Relaxed point defects in Sc3IrO6 (R-3)

Each is one defect in a periodic cell, named by the atoms that it adds and removes. Nearby atoms may have rearranged, and its site needn't be the most stable one. Unless it was free, the lattice is the bulk crystal's, which may come from another functional.

O in place of one Sc atom (Ir8O49Sc23, charge -5), loosely relaxed in r2SCAN:
80
Lattice="0 0 -10.3668 -8.8506 5.1099 -3.4556 8.8506 5.1099 -3.4556" pbc="T T T"
O 0.562 8.819 -15.919
Sc -1.396 8.546 -15.188
O 2.609 7.845 -14.507
O -5.254 4.208 -13.139
O 3.729 4.22 -13.133
O -1.07 8.731 -13.121
O 7.254 5.162 -12.75
O 0.591 3.673 -12.463
O -1.589 5.286 -12.509
Sc -3.689 5.551 -12.5
Sc 5.34 5.708 -12.51
O 0.907 6.315 -12.548
Sc 2.264 7.982 -12.515
Ir 4.476 2.6 -12.078
Ir -0.041 10.161 -11.959
Sc -0.852 7.122 -11.761
O -2.95 7.439 -11.765
Sc -1.345 3.394 -11.66
Sc 2.193 4.827 -11.725
Sc -6.975 5.146 -11.671
O -5.33 6.434 -11.745
O 3.468 6.45 -11.73
O 2.756 2.966 -11.062
O -3.396 3.991 -11.051
O 5.501 4.113 -11.077
O 0.774 8.413 -11.068
Ir 4.38 7.642 -10.342
O 1.406 1.23 -9.98
O -1.009 3.909 -9.784
O 1.715 5.099 -9.765
O -0.997 6.747 -9.765
O -7.099 4.846 -9.54
Sc 0.706 8.112 -9.066
Sc -2.97 4.216 -9.023
Sc 5.756 4.285 -9.04
O -3.93 6.187 -9.011
O 4.912 6.203 -8.961
Sc 2.042 2.892 -8.921
O 2.862 7.782 -8.941
Ir -0.003 5.277 -8.64
O -2.979 2.376 -8.281
O 3.834 3.936 -8.325
O -1.089 8.906 -8.283
O -5.031 3.986 -8.203
Sc 2.897 5.822 -8.165
Sc -5.882 5.917 -8.154
Sc -2.364 7.299 -8.249
O 1.077 1.734 -7.566
O -1.817 5.3 -7.586
O 1.254 4.224 -7.451
O 6.944 5.18 -7.53
O 0.957 6.754 -7.53
Ir 0.002 10.144 -7.065
Ir 4.378 2.531 -6.92
O 3.344 6.173 -6.187
O -2.592 7.446 -6.211
O -5.457 6.217 -6.125
O -0.911 1.506 -5.964
Sc 0.723 2.846 -5.937
Sc -2.173 5.418 -5.563
O 2.869 2.715 -5.52
O -3.53 3.783 -5.546
O 5.28 3.763 -5.534
Sc 6.604 5.421 -5.545
Sc 1.377 6.852 -5.525
Ir 4.375 7.686 -5.198
O -7.374 4.8 -5.047
O -0.937 3.874 -4.921
Sc -2.309 2.216 -4.778
Sc -5.301 4.537 -4.762
Sc 3.536 4.568 -4.759
O -0.591 6.545 -4.794
O 1.539 4.931 -4.72
O 5.122 6.056 -4.175
O 1.043 1.437 -4.052
O -3.666 6.015 -4.143
Ir -0.037 5.063 -3.49
O -2.648 2.398 -2.745
Sc 1.434 1.748 -1.902
O -0.615 1.388 -1.429

O in place of one Sc atom (Ir8O49Sc23, charge -2, atomic moments summing to 0.9 μB), loosely relaxed in r2SCAN:
80
Lattice="0 0 -10.3668 -8.8506 5.1099 -3.4556 8.8506 5.1099 -3.4556" pbc="T T T"
O 0.569 8.746 -15.938
Ir -4.447 7.651 -15.532
Sc -1.391 8.469 -15.137
O 2.593 7.769 -14.525
O -5.213 4.206 -13.12
O 3.666 4.159 -13.148
O -1.032 8.672 -13.105
O 7.227 5.089 -12.739
O 0.545 3.658 -12.494
O -1.606 5.317 -12.531
Sc -3.677 5.629 -12.458
Sc 5.277 5.652 -12.51
O 0.914 6.268 -12.5
Sc 2.248 7.939 -12.492
Ir -0.006 10.155 -12.018
Sc -1.402 3.424 -11.71
Sc -6.688 4.743 -11.666
Sc 2.172 4.732 -11.732
O -5.44 6.441 -11.663
O 3.43 6.398 -11.705
Sc -0.803 7.087 -11.677
O -2.873 7.425 -11.659
O 2.585 2.724 -11.06
O -3.433 4.027 -11.051
O 5.484 4.028 -11.073
O 0.782 8.438 -11.054
Ir -4.446 7.646 -10.361
Ir 4.377 7.633 -10.371
O -1.088 4.14 -9.863
O -7.091 4.903 -9.654
O 1.736 4.952 -9.737
O -0.715 6.684 -9.596
O 1.11 1.046 -9.245
Sc 5.811 4.249 -9.052
Sc 0.806 8.177 -9.055
Sc 2.056 2.889 -8.963
Sc -3.023 4.212 -8.996
O -3.864 6.231 -8.956
O 4.992 6.192 -9.029
O 2.88 7.826 -8.926
Ir 0.069 5.018 -8.538
O 3.905 3.888 -8.383
O -3.026 2.333 -8.342
O -0.971 9.021 -8.284
O -5.072 3.976 -8.233
Sc 3.033 5.831 -8.213
Sc -5.855 5.931 -8.227
Sc -2.262 7.321 -8.22
O 0.078 3.055 -8.005
O 7.013 5.222 -7.57
O -1.752 5.261 -7.568
O 0.862 6.694 -7.62
O 1.64 4.466 -7.334
Ir -0.021 10.205 -6.908
O -5.49 6.171 -6.189
O 3.371 6.185 -6.21
O -2.651 7.44 -6.21
O -0.74 1.522 -6.069
Sc 0.687 3.065 -5.955
O 2.818 2.713 -5.616
O -3.507 3.762 -5.58
Sc -2.204 5.409 -5.562
Sc 6.62 5.452 -5.58
Sc 1.356 6.75 -5.592
O 5.354 3.754 -5.542
Ir 4.401 7.659 -5.198
Sc -2.227 2.184 -4.853
O -0.934 3.883 -4.912
Sc 3.556 4.542 -4.796
Sc -5.244 4.572 -4.773
O -7.356 4.897 -4.811
O -0.598 6.512 -4.829
O 1.517 4.868 -4.732
O 5.116 6.011 -4.182
O 1.039 1.434 -4.129
O -3.692 6.004 -4.126
Ir -0.046 5.07 -3.484
O -2.635 2.394 -2.787
Sc 1.339 1.724 -2.148
O -0.618 1.434 -1.316

O in place of one Sc atom (Ir8O49Sc23, charge -4, atomic moments summing to 0.9 μB), loosely relaxed in r2SCAN:
80
Lattice="0 0 -10.3668 -8.8506 5.1099 -3.4556 8.8506 5.1099 -3.4556" pbc="T T T"
O 0.545 8.864 -15.898
Sc -1.404 8.518 -15.154
O 2.601 7.892 -14.507
O -5.26 4.217 -13.141
O 3.693 4.2 -13.133
O -1.075 8.734 -13.115
O 7.243 5.141 -12.765
O 0.571 3.667 -12.512
O -1.581 5.292 -12.519
Sc -3.671 5.552 -12.518
Sc 5.296 5.689 -12.509
O 0.925 6.289 -12.53
Sc 2.279 7.942 -12.487
Ir -4.475 2.586 -12.108
Ir 4.43 2.57 -12.089
Ir -0.051 10.161 -11.976
O -5.306 6.426 -11.755
Sc -0.845 7.121 -11.761
O -2.944 7.437 -11.769
Sc -1.357 3.412 -11.66
Sc 2.178 4.763 -11.711
O 3.467 6.404 -11.712
Sc -6.883 5.065 -11.553
O 2.647 2.799 -11.087
O -3.389 3.999 -11.052
O 5.479 4.078 -11.084
O 0.777 8.419 -11.076
Ir -4.456 7.645 -10.375
Ir 4.385 7.636 -10.36
O -0.994 3.924 -9.792
O 1.737 5.068 -9.761
O -0.973 6.787 -9.759
O 1.179 1.171 -9.693
O -7.099 4.796 -9.493
Sc 0.735 8.119 -9.09
Sc -2.949 4.209 -9.019
Sc 5.744 4.282 -9.044
O -3.886 6.197 -9.018
O 4.901 6.205 -8.972
O 2.86 7.81 -8.967
Sc 2.05 2.872 -8.866
Ir 0.009 5.294 -8.654
O -2.972 2.347 -8.299
O 3.83 3.937 -8.317
Sc -2.339 7.327 -8.251
O -1.021 8.972 -8.296
O -4.998 3.976 -8.237
Sc 2.903 5.836 -8.174
Sc -5.832 5.911 -8.206
O 6.935 5.201 -7.554
O -1.796 5.33 -7.595
O 1.228 4.215 -7.465
O 0.966 6.772 -7.534
O 1.226 1.713 -7.421
Ir -0.037 10.191 -7.008
O -5.475 6.183 -6.173
O 3.343 6.189 -6.193
O -2.618 7.48 -6.213
O -0.899 1.523 -5.977
Sc 0.74 2.887 -5.906
O -3.532 3.795 -5.582
Sc -2.176 5.427 -5.581
Sc 6.591 5.45 -5.581
O 2.91 2.741 -5.491
O 5.308 3.78 -5.543
Sc 1.381 6.87 -5.533
O -7.399 4.839 -4.956
O -0.953 3.894 -4.918
Sc -2.313 2.227 -4.804
Sc -5.289 4.55 -4.772
Sc 3.542 4.581 -4.764
O -0.592 6.565 -4.81
O 1.535 4.944 -4.747
O -3.676 6.006 -4.164
O 5.119 6.059 -4.17
O 1.048 1.443 -4.112
Ir -0.036 5.081 -3.503
O -2.654 2.403 -2.756
Sc 1.377 1.74 -2.106
O -0.614 1.406 -1.421

O in place of one Ir atom (Ir7O49Sc24, charge -3), loosely relaxed in r2SCAN:
80
Lattice="0 0 -10.3668 -8.8506 5.1099 -3.4556 8.8506 5.1099 -3.4556" pbc="T T T"
O 0.525 8.766 -15.967
Ir 4.369 7.666 -15.529
Sc -1.411 8.497 -15.117
O 2.514 7.736 -14.567
Ir -0.029 5.113 -13.804
Ir 8.806 5.123 -13.827
O -1.155 8.578 -13.177
O -5.197 4.205 -13.133
O 3.608 4.208 -13.11
O 7.281 5.339 -12.469
Sc 5.189 5.636 -12.478
Sc -3.607 5.662 -12.48
O 0.959 6.347 -12.52
Sc 2.255 8.081 -12.481
O 0.535 3.731 -12.391
O -1.529 5.356 -12.43
Ir 4.4 2.577 -12.073
O -5.37 6.54 -11.878
Sc -6.711 4.794 -11.827
Sc -1.413 3.421 -11.668
Sc 2.141 4.839 -11.682
O 3.447 6.481 -11.702
Sc -0.729 7.245 -11.692
O -2.891 7.445 -11.65
O 2.591 2.77 -11.066
O -3.432 4.061 -11.055
O 5.418 4.092 -11.07
O 0.886 8.378 -10.975
Ir 4.402 7.639 -10.287
O -5.856 4.896 -10.016
O -7.32 4.954 -9.67
O 1.774 4.993 -9.658
O -1.135 3.66 -9.644
O -0.837 6.759 -9.628
O 0.901 1.253 -9.034
Sc 2.22 2.921 -9.046
Sc 5.884 4.244 -8.998
Sc -3.18 4.31 -9.013
O 4.996 6.181 -8.997
O -3.885 6.274 -8.951
Sc 0.789 8.159 -9.036
O 2.911 7.866 -8.895
Ir -0.045 5.113 -8.629
O -2.986 2.366 -8.283
O 3.836 3.98 -8.27
O -0.986 9.005 -8.254
Sc -0.863 2.079 -8.209
Sc 3.07 5.92 -8.215
Sc -5.93 5.997 -8.189
Sc -2.288 7.338 -8.215
O -5.043 4.018 -8.022
O 0.762 3.477 -7.622
O -1.855 5.242 -7.593
O 1.028 6.563 -7.607
O 6.859 5.26 -7.507
Ir 4.391 2.547 -6.916
O -0.909 1.813 -6.268
O -5.47 6.187 -6.167
O 3.361 6.154 -6.192
O -2.652 7.482 -6.191
O 2.836 2.759 -5.616
Sc 0.683 2.985 -5.565
Sc -2.206 5.389 -5.565
Sc 6.621 5.439 -5.577
Sc 1.306 6.786 -5.583
O -3.5 3.738 -5.488
O 5.303 3.743 -5.502
Sc -2.247 2.115 -4.754
Sc -5.247 4.608 -4.783
Sc 3.545 4.569 -4.773
O -7.349 4.909 -4.8
O 1.466 4.856 -4.824
O -0.619 6.502 -4.837
O -1.004 3.882 -4.731
O 1.101 1.673 -4.055
O -3.671 6.035 -4.143
O 5.107 6.015 -4.137
O -2.653 2.436 -2.696
Sc 1.33 1.754 -2.114
O -0.626 1.458 -1.332

O in place of one Ir atom (Ir7O49Sc24, charge -5), loosely relaxed in r2SCAN:
80
Lattice="0 0 -10.3668 -8.8506 5.1099 -3.4556 8.8506 5.1099 -3.4556" pbc="T T T"
O 0.577 8.768 -16.026
Sc -1.36 8.676 -15.446
O 2.574 7.837 -14.554
O 5.036 6.173 -14.526
Ir 0.023 5.167 -13.825
O 3.654 4.132 -13.154
O -5.252 4.294 -13.161
O -0.918 8.672 -13.114
O 0.628 3.736 -12.483
O -1.532 5.357 -12.514
Sc -3.64 5.649 -12.528
Sc 5.408 5.578 -12.464
Sc 2.29 7.989 -12.547
O 0.997 6.324 -12.447
Ir -4.476 2.645 -12.129
Sc -6.84 4.842 -11.823
O 3.519 6.437 -11.783
O -2.89 7.516 -11.785
Sc -1.316 3.404 -11.726
Sc 2.245 4.757 -11.714
O -5.351 6.476 -11.749
Sc -0.785 7.154 -11.693
O 7.147 5.425 -11.26
O 2.583 2.679 -11.057
O 5.327 3.853 -11.1
O -3.381 4.101 -11.102
O 0.844 8.547 -11.088
O -0.849 6.53 -9.77
O -1.001 3.619 -9.696
O 1.859 4.948 -9.688
O -7.028 4.96 -9.716
Sc 5.994 4.339 -9.227
Sc -2.983 4.34 -9.11
O 5.075 6.249 -9.065
O 3 7.81 -9.062
Sc 2.243 2.884 -9.01
O -3.836 6.269 -9.036
Sc 0.882 8.235 -9.034
O 0.924 1.328 -8.939
Ir 0.039 5.078 -8.661
O -0.919 8.832 -8.737
Ir -8.817 5.113 -8.609
O -2.876 2.45 -8.417
O -4.964 3.984 -8.34
O 3.918 4.015 -8.31
Sc -5.784 5.947 -8.284
Sc 3.119 5.925 -8.252
Sc -2.239 7.405 -8.262
Sc -0.766 2.026 -8.12
O 1.071 6.589 -7.668
O -1.745 5.246 -7.633
O 7.073 5.31 -7.578
O 0.86 3.551 -7.499
Ir -4.352 2.543 -6.992
Ir 4.449 2.601 -6.944
O -5.429 6.053 -6.308
O -2.722 7.279 -6.257
O 3.363 6.247 -6.248
O -0.63 1.766 -6.052
O 2.929 2.789 -5.559
O -3.412 3.726 -5.61
Sc -2.158 5.406 -5.609
Sc 1.322 6.897 -5.627
Sc 0.862 3.117 -5.501
O 5.317 3.808 -5.547
Sc 6.797 5.352 -5.176
Ir -4.487 7.556 -5.237
O -7.222 4.834 -4.859
O -0.599 6.55 -4.867
O -0.927 3.918 -4.751
Sc -5.216 4.557 -4.839
Sc 3.656 4.684 -4.755
O 1.568 4.963 -4.787
Sc -2.209 2.191 -4.68
O -3.662 5.951 -4.185
O 1.093 1.495 -4.111
O 6.741 4.61 -3.237
O -2.664 2.504 -2.738
Sc 1.317 1.604 -2.036
O -0.563 1.539 -1.387

Sc in place of one O atom (Ir8O47Sc25, charge +1), loosely relaxed in r2SCAN:
80
Lattice="0 0 -10.3668 -8.8506 5.1099 -3.4556 8.8506 5.1099 -3.4556" pbc="T T T"
O 0.574 8.771 -16.023
Ir -4.345 7.708 -15.508
Sc -1.319 8.562 -15.244
O 2.578 7.779 -14.565
O 4.877 6.112 -14.332
Ir -0.022 5.097 -13.765
O -5.159 4.243 -13.169
O -1.051 8.708 -13.202
O 3.578 4.189 -13.019
O 7.264 5.364 -12.717
Sc 2.312 8.073 -12.556
Sc -3.628 5.669 -12.468
O 0.961 6.372 -12.474
O 0.58 3.65 -12.387
O -1.529 5.35 -12.395
Sc 5.169 5.644 -12.366
Ir -4.464 2.601 -12.053
Sc -6.699 4.796 -11.824
O -5.352 6.526 -11.762
Sc -0.789 7.167 -11.712
Sc -1.36 3.48 -11.628
Sc 2.142 4.893 -11.601
O 3.435 6.506 -11.632
O -2.858 7.494 -11.631
O 0.757 8.627 -11.079
O 2.753 2.817 -10.973
O -3.415 4.09 -11.032
O 5.515 4.091 -11.024
O -6.551 4.93 -9.857
O -0.718 6.746 -9.663
O -1.084 3.651 -9.633
O 1.816 5.005 -9.589
O 0.93 1.281 -9.228
Sc 2.268 2.921 -8.997
Sc -3.099 4.262 -9.002
Sc 5.891 4.303 -8.964
O -3.821 6.227 -9.007
O 5.041 6.231 -8.965
Sc 0.889 7.939 -8.957
O 2.924 7.86 -8.908
Ir -0.013 5.09 -8.608
O -0.927 9.057 -8.473
Sc -0.822 2.026 -8.323
Sc -5.754 5.957 -8.304
O -2.912 2.343 -8.219
O 3.881 4.001 -8.206
Sc -2.266 7.31 -8.24
O -5.002 3.985 -8.132
Sc 3.148 5.911 -8.119
O 0.731 3.434 -7.615
O -1.822 5.256 -7.59
O 1.061 6.503 -7.541
O 6.626 5.284 -7.162
Ir 4.417 2.574 -6.858
Ir -4.406 2.557 -6.828
Sc 8.636 5.126 -6.678
O -0.898 1.709 -6.274
O -5.338 6.227 -6.225
O -2.57 7.509 -6.224
O 3.378 6.165 -6.117
Ir 0.035 0.043 -5.552
O 2.82 2.77 -5.578
Sc 0.726 3.046 -5.618
Sc -2.148 5.422 -5.554
O -3.451 3.747 -5.46
Sc 1.313 6.835 -5.531
O 5.235 3.715 -5.311
Sc 6.326 5.464 -5.203
O -7.417 4.99 -5.122
Sc -5.174 4.618 -4.815
O 1.433 4.854 -4.795
O -0.967 3.85 -4.713
Sc 3.459 4.571 -4.663
O -0.608 6.53 -4.741
Sc -2.271 2.18 -4.642
O 1.013 1.473 -4.135
O -3.607 6.039 -4.143
O -2.534 2.426 -2.546
Sc 1.698 1.912 -2.081
Ir -0.112 0.3 -0.364

Sc in place of one O atom (Ir8O47Sc25, charge +3), loosely relaxed in r2SCAN:
80
Lattice="0 0 -10.3668 -8.8506 5.1099 -3.4556 8.8506 5.1099 -3.4556" pbc="T T T"
O 0.626 8.755 -15.897
Ir -4.308 7.67 -15.493
Sc -1.264 8.558 -15.197
O 2.734 7.827 -14.564
Ir -0.006 5.073 -13.753
O -5.147 4.218 -13.131
O -1.034 8.737 -13.135
O 3.576 4.117 -12.993
O 7.34 5.364 -12.59
Sc -3.613 5.63 -12.458
Sc 5.266 5.652 -12.534
Sc 2.261 7.974 -12.522
O 0.587 3.595 -12.383
O -1.508 5.303 -12.369
O 0.94 6.339 -12.448
Ir -4.367 2.562 -12.087
Ir -0.006 10.19 -12.134
Sc -6.708 4.801 -11.75
O -5.361 6.449 -11.693
O 3.481 6.45 -11.689
Sc -0.814 7.174 -11.651
O -2.913 7.477 -11.666
Sc -1.347 3.427 -11.578
Sc 2.144 4.878 -11.576
O 5.519 4.093 -11.113
O 0.764 8.583 -11.055
O -3.373 4.005 -11.041
O 2.841 2.843 -10.889
Ir -4.461 7.643 -10.303
Ir 4.422 7.654 -10.323
O -7.073 4.923 -9.676
O -1.049 3.686 -9.604
O 1.781 4.972 -9.596
O -0.742 6.81 -9.607
O 0.981 1.276 -9.092
Sc 5.759 4.217 -9.138
Sc -3.06 4.267 -8.987
O -3.85 6.203 -9.004
O 2.883 7.923 -8.97
Sc 0.805 8.177 -8.998
Sc 2.277 2.903 -8.929
O 4.992 6.233 -8.901
Ir -0.013 5.15 -8.572
O -0.969 9.227 -8.47
Sc -0.79 2.043 -8.298
O -2.898 2.324 -8.221
O -5.015 3.937 -8.242
Sc -5.772 5.876 -8.244
Sc 2.994 5.977 -8.243
Sc -2.256 7.371 -8.223
O 3.879 4.05 -8.146
O 0.734 3.484 -7.572
O 7.007 5.185 -7.642
O -1.828 5.299 -7.587
O 1.05 6.635 -7.552
O -5.24 6.178 -6.26
O -0.774 1.612 -6.235
Sc 5.484 5.431 -6.192
O 3.495 6.09 -6.185
O -2.54 7.528 -6.199
Sc 0.759 3.044 -5.596
Sc -2.129 5.475 -5.564
O 2.817 2.689 -5.514
O -3.464 3.788 -5.544
Sc 1.34 6.853 -5.539
O 5.194 3.663 -5.355
O -7.393 5.131 -5.06
Sc -2.227 2.284 -4.893
O -0.952 3.874 -4.751
Sc -5.172 4.61 -4.782
O 1.466 4.878 -4.796
O -0.561 6.527 -4.72
Sc 3.422 4.465 -4.558
O 5.027 5.971 -4.178
O -3.577 6.018 -4.114
O 0.968 1.456 -4.022
Sc -0.507 0.653 -2.664
O -2.301 2.159 -2.667
Sc 1.892 1.974 -2.075
Ir -0.066 0.335 -0.226

Sc in place of one O atom (Ir8O47Sc25, charge -1), loosely relaxed in r2SCAN:
80
Lattice="0 0 -10.3668 -8.8506 5.1099 -3.4556 8.8506 5.1099 -3.4556" pbc="T T T"
O 0.532 8.737 -15.998
Sc -1.343 8.552 -15.223
O 2.365 7.792 -14.453
O 4.885 6.151 -14.354
Ir -0.026 5.1 -13.751
O -5.202 4.237 -13.181
O -1.094 8.694 -13.182
O 3.593 4.22 -13.021
O 7.265 5.36 -12.654
Sc -3.651 5.62 -12.49
Sc 2.261 8.094 -12.517
O -1.553 5.322 -12.42
Sc 5.172 5.671 -12.379
O 0.928 6.354 -12.402
O 0.611 3.734 -12.32
Ir 4.481 2.605 -12.063
Sc -6.714 4.718 -11.761
Sc -1.432 3.397 -11.708
O -5.345 6.508 -11.748
Sc -0.822 7.155 -11.701
O -2.893 7.449 -11.65
Sc 2.158 4.896 -11.578
O 3.436 6.529 -11.649
O 0.697 8.659 -11.08
O 2.718 2.781 -10.987
O -3.383 4.068 -11.046
O 5.482 4.109 -11.043
O -6.58 4.985 -9.812
O -1.062 3.647 -9.669
O -0.73 6.764 -9.653
O 1.83 4.996 -9.575
O 0.942 1.236 -9.137
Sc 2.261 2.894 -8.992
Sc -3.072 4.277 -9.029
Sc 5.844 4.288 -8.962
O -3.798 6.241 -9.014
O 5.03 6.241 -8.99
Sc 0.863 8.013 -8.975
O 2.904 7.877 -8.949
Ir -0.007 5.101 -8.617
O -0.953 9.104 -8.468
Sc -0.815 2.043 -8.328
Sc -5.74 5.985 -8.287
O -2.906 2.371 -8.233
O 3.842 4 -8.2
Sc -2.266 7.354 -8.239
O -4.98 4.015 -8.147
Sc 3.147 5.946 -8.112
O 0.739 3.446 -7.614
O -1.818 5.277 -7.601
O 1.045 6.546 -7.56
O 6.446 5.14 -7.194
Ir 4.413 2.58 -6.855
Ir -4.404 2.575 -6.844
Sc 8.507 5.249 -6.668
O -0.91 1.746 -6.274
O -5.402 6.249 -6.198
O -2.587 7.519 -6.227
O 3.354 6.198 -6.122
O 2.826 2.802 -5.575
Sc 0.718 3.041 -5.605
Sc -2.164 5.418 -5.57
Ir -0.02 0.051 -5.532
O -3.458 3.758 -5.473
Sc 1.301 6.839 -5.501
O 5.215 3.726 -5.28
Sc 6.314 5.534 -5.227
O -7.443 4.986 -5.108
Sc -5.197 4.627 -4.822
O 1.434 4.85 -4.783
O -0.977 3.892 -4.742
Sc 3.461 4.609 -4.665
O -0.639 6.516 -4.737
Sc -2.271 2.156 -4.561
O 1.076 1.431 -4.203
O -3.633 6.038 -4.158
O -1.217 1.949 -2.758
Sc 1.562 1.915 -2.071
Ir -4.292 2.598 -1.835
Ir -0.097 0.281 -0.288

Sc in place of one O atom (Ir8O47Sc25, charge -3), loosely relaxed in r2SCAN:
80
Lattice="0 0 -10.3668 -8.8506 5.1099 -3.4556 8.8506 5.1099 -3.4556" pbc="T T T"
Ir -0.008 10.191 -17.185
O 0.559 8.756 -15.868
Sc -1.49 8.325 -15.082
O 5.169 6.06 -14.45
O 2.595 7.914 -14.418
O 3.744 4.243 -13.081
O -1.08 8.683 -13.055
O -5.266 4.247 -12.992
O -1.625 5.528 -12.704
O 0.693 3.675 -12.647
Sc -3.691 5.697 -12.482
Sc 5.333 5.731 -12.429
O 1.037 6.373 -12.379
Sc 2.261 7.987 -12.353
O 7.399 5.154 -12.204
Ir 4.392 2.546 -12.052
Ir -4.458 2.622 -11.969
Sc -1.357 3.651 -12.019
Sc 2.221 4.857 -11.714
O 3.608 6.47 -11.716
O -2.954 7.47 -11.655
Sc -6.767 4.884 -11.598
Sc -0.727 7.171 -11.625
O -5.375 6.471 -11.543
O -3.341 4.133 -11.065
O 2.608 2.855 -11.034
O 5.433 4.007 -10.986
O 0.917 8.486 -10.903
O -0.689 4.316 -10.258
O 2.069 5.043 -9.681
O -1.008 7.153 -9.692
O -7.164 4.951 -9.554
O 1.413 1.179 -9.541
Sc -0.255 2.532 -9.547
O -2.115 2.394 -9.004
Sc -3.024 4.234 -8.997
Sc 0.698 8.153 -8.953
Sc 2.357 2.999 -8.912
Sc 5.806 4.252 -8.94
O -3.905 6.193 -8.924
O 4.982 6.194 -8.901
Ir 0.27 5.099 -8.669
O 2.738 7.932 -8.68
O -4.903 3.957 -8.189
Sc -5.832 5.883 -8.182
Sc -2.316 7.299 -8.188
O 3.875 4.038 -8.066
Sc 2.996 6.042 -8.112
O -1.103 8.991 -7.966
O -1.657 5.272 -7.736
O 0.626 2.3 -7.537
O 6.987 5.27 -7.418
O 0.986 6.536 -7.409
Sc -1.212 1.591 -7.173
Ir -4.21 2.481 -6.898
Ir 4.433 2.566 -6.779
O -5.547 6.179 -6.17
O -2.695 7.327 -6.156
O 3.366 6.218 -6.054
O -1.227 3.182 -5.928
Sc -2.064 5.173 -5.662
Sc 0.788 3.048 -5.522
O 5.348 3.825 -5.451
Sc 1.372 6.841 -5.467
O 2.904 2.731 -5.42
O -3.604 3.76 -5.37
Sc 6.677 5.43 -5.396
Ir -0.216 0.13 -5.221
O -7.51 4.946 -4.863
O -0.624 6.459 -4.865
O 1.512 4.841 -4.786
Sc -5.351 4.598 -4.67
Sc 3.61 4.6 -4.699
Sc -2.398 2.185 -4.589
O 0.91 1.501 -4.128
O -3.756 6.01 -4.124
Ir -0.152 4.953 -3.628
O -2.684 2.388 -2.632
Sc 1.398 1.779 -2.097
O -0.57 1.594 -1.128

Sc in place of one O atom (Ir8O47Sc25, charge +2, atomic moments summing to 0.9 μB), loosely relaxed in r2SCAN:
80
Lattice="0 0 -10.3668 -8.8506 5.1099 -3.4556 8.8506 5.1099 -3.4556" pbc="T T T"
O 0.57 8.758 -15.986
Ir -4.315 7.679 -15.496
Sc -1.293 8.567 -15.218
O 2.456 7.815 -14.442
Ir -0.006 5.083 -13.748
O -1.031 8.718 -13.158
O -5.254 4.262 -13.139
O 3.618 4.155 -12.998
O 7.332 5.383 -12.601
Sc -3.649 5.602 -12.464
Sc 5.257 5.687 -12.524
Sc 2.213 7.989 -12.459
O 0.634 3.633 -12.38
O -1.53 5.282 -12.389
O 0.908 6.319 -12.376
Ir -0.018 10.189 -12.176
Ir -4.479 2.626 -12.084
Sc -6.766 4.766 -11.726
O -5.38 6.418 -11.655
O 3.477 6.47 -11.67
Sc -0.851 7.156 -11.652
O -2.942 7.446 -11.704
Sc -1.318 3.378 -11.636
Sc 2.165 4.877 -11.566
O -3.368 4.002 -11.062
O 5.512 4.111 -11.112
O 0.699 8.613 -11.017
O 2.834 2.833 -10.892
Ir 4.435 7.658 -10.3
O -1.054 3.68 -9.633
O -7.062 4.976 -9.648
O 1.787 4.965 -9.588
O -0.768 6.787 -9.612
O 0.977 1.273 -9.077
Sc 5.75 4.212 -9.12
Sc -3.055 4.279 -9.014
O -3.846 6.227 -9.001
O 2.882 7.893 -8.964
Sc 0.806 8.108 -8.964
Sc 2.285 2.881 -8.928
O 5.021 6.252 -8.856
Ir -0.02 5.135 -8.584
O -0.925 9.152 -8.398
Sc -0.788 2.06 -8.324
O -2.89 2.354 -8.204
O -5.007 3.948 -8.225
O 3.868 4.035 -8.175
Sc -5.758 5.894 -8.238
Sc 3.007 5.957 -8.215
Sc -2.273 7.418 -8.24
O 7.001 5.071 -7.653
O 0.753 3.489 -7.577
O -1.835 5.309 -7.601
O 1.049 6.59 -7.542
Ir 4.392 2.544 -6.861
O -0.741 1.624 -6.265
O 3.455 6.093 -6.172
O -5.259 6.183 -6.242
O -2.562 7.537 -6.217
Sc 5.53 5.641 -6.145
Sc 0.797 3.053 -5.601
Sc -2.146 5.474 -5.581
O 2.851 2.719 -5.498
O -3.442 3.77 -5.516
Sc 1.305 6.843 -5.507
O 5.23 3.761 -5.443
O -7.371 5.082 -5.049
Sc -2.141 2.274 -4.89
O -0.917 3.917 -4.81
Sc -5.18 4.593 -4.786
O 1.483 4.872 -4.767
O -0.596 6.535 -4.71
Sc 3.462 4.505 -4.578
O 5.017 6.054 -4.155
O -3.6 6.009 -4.123
O 0.995 1.431 -4.045
O -1.833 2.05 -2.792
Sc -0.439 0.502 -2.723
Sc 1.848 1.95 -2.049
Ir -0.045 0.326 -0.225
